Relaxed structures: P42/mnm FeF2(110) on C2/m HgCdO2(100)

1 cell of FeF2(110) on 1 of HgCdO2(100), with [001] along [010]; the film is strained by +4.0% and −1.0% in the plane and −1.3% along its normal. The learned potential PET-MAD placed the film on the substrate, for up to three pairs of terminations. DFT then relaxed up to 6 Å on each side of the interface, with the rest of the substrate held and the rest of the film rigid, and the same atoms of each slab alone.

The interface (8 Cd, 28 F, 14 Fe, 8 Hg and 16 O atoms), relaxed in r2SCAN+rVV10:
74
Lattice="3.4633 0 0 0 6.4658 0 0 0 57.6" pbc="T T F"
O 1.732 3.6 6.693
Hg 1.733 5.488 7.218
Cd 3.463 2.368 7.325
O 1.731 0.922 7.769
O 0.001 2.713 9.57
Cd 1.731 1.331 10.104
Hg 0 4.574 10.182
O 3.462 6.443 10.776
O 1.732 1.889 12.345
Cd 0 0.526 13.03
Hg 1.732 3.759 13.03
O 1.732 5.628 13.716
O 0 1.137 15.259
Hg 0 3.007 15.944
Cd 1.732 6.24 15.944
O 0 4.877 16.63
O 1.732 0.385 18.173
Hg 1.732 2.255 18.858
Cd 0 5.488 18.858
O 1.732 4.125 19.544
O 0 6.099 21.087
Hg 0 1.503 21.772
Cd 1.732 4.736 21.772
O 0 3.373 22.458
O 1.746 5.337 23.99
Cd 0.009 3.957 24.631
Hg 1.739 0.716 24.691
O 1.735 2.578 25.379
O 0.108 4.614 26.809
Cd 1.732 3.281 27.518
Hg 3.378 6.456 27.56
O 3.168 1.822 28.405
F 2.758 4.631 29.36
Fe 2.926 1.613 30.331
F 1.186 0.287 30.364
Fe 1.061 4.796 30.525
F 1.19 2.839 30.611
F 2.847 4.881 31.777
F 2.91 1.517 32.344
Fe 1.176 1.563 33.615
F 1.164 3.519 33.663
Fe 2.896 4.805 33.691
F 1.164 6.077 33.703
F 2.903 1.567 34.95
F 2.903 4.8 35.618
F 1.17 0.3 36.893
Fe 2.902 1.568 36.896
F 1.17 2.835 36.898
Fe 1.171 4.801 36.896
F 2.903 4.8 38.174
F 2.903 1.567 38.842
Fe 1.171 1.568 40.12
F 1.17 3.533 40.117
Fe 2.902 4.801 40.12
F 1.17 6.068 40.122
F 2.903 1.567 41.398
F 2.903 4.8 42.066
F 1.17 0.3 43.341
Fe 2.902 1.568 43.344
F 1.17 2.835 43.346
Fe 1.171 4.801 43.344
F 2.903 4.8 44.622
F 2.903 1.567 45.29
Fe 1.197 1.566 46.488
F 1.169 3.514 46.522
F 1.169 6.085 46.522
Fe 2.892 4.799 46.571
F 2.977 1.567 47.776
F 2.838 4.804 48.48
Fe 3.099 1.576 49.685
F 1.366 0.387 49.911
F 1.356 2.763 49.907
Fe 1.476 4.807 49.998
F 3.229 4.808 50.966

The strained slab of P42/mnm FeF2(110) alone (28 F and 14 Fe atoms), relaxed in r2SCAN+rVV10:
42
Lattice="3.4633 0 0 0 6.4658 0 0 0 35.84" pbc="T T F"
F 3.211 4.815 7.041
Fe 1.425 4.811 8.033
F 1.371 0.402 8.095
F 1.368 2.755 8.101
Fe 3.108 1.578 8.327
F 2.88 4.801 9.529
F 2.959 1.57 10.246
Fe 1.208 1.567 11.519
F 1.188 3.519 11.497
Fe 2.917 4.8 11.458
F 1.188 6.081 11.496
F 2.924 1.567 12.75
F 2.923 4.8 13.418
F 1.19 0.3 14.694
Fe 2.922 1.567 14.696
F 1.191 2.834 14.698
Fe 1.191 4.8 14.696
F 2.924 4.799 15.974
F 2.923 1.567 16.642
Fe 1.191 1.567 17.92
F 1.19 3.533 17.918
Fe 2.922 4.8 17.92
F 1.191 6.067 17.922
F 2.924 1.567 19.198
F 2.923 4.8 19.866
F 1.19 0.3 21.142
Fe 2.922 1.567 21.144
F 1.191 2.834 21.146
Fe 1.191 4.8 21.144
F 2.924 4.799 22.423
F 2.923 1.567 23.09
Fe 1.217 1.566 24.288
F 1.189 3.514 24.322
F 1.19 6.085 24.322
Fe 2.913 4.799 24.371
F 2.997 1.566 25.576
F 2.859 4.804 26.281
Fe 3.119 1.575 27.485
F 1.386 0.386 27.712
F 1.377 2.763 27.707
Fe 1.497 4.807 27.799
F 3.249 4.808 28.766
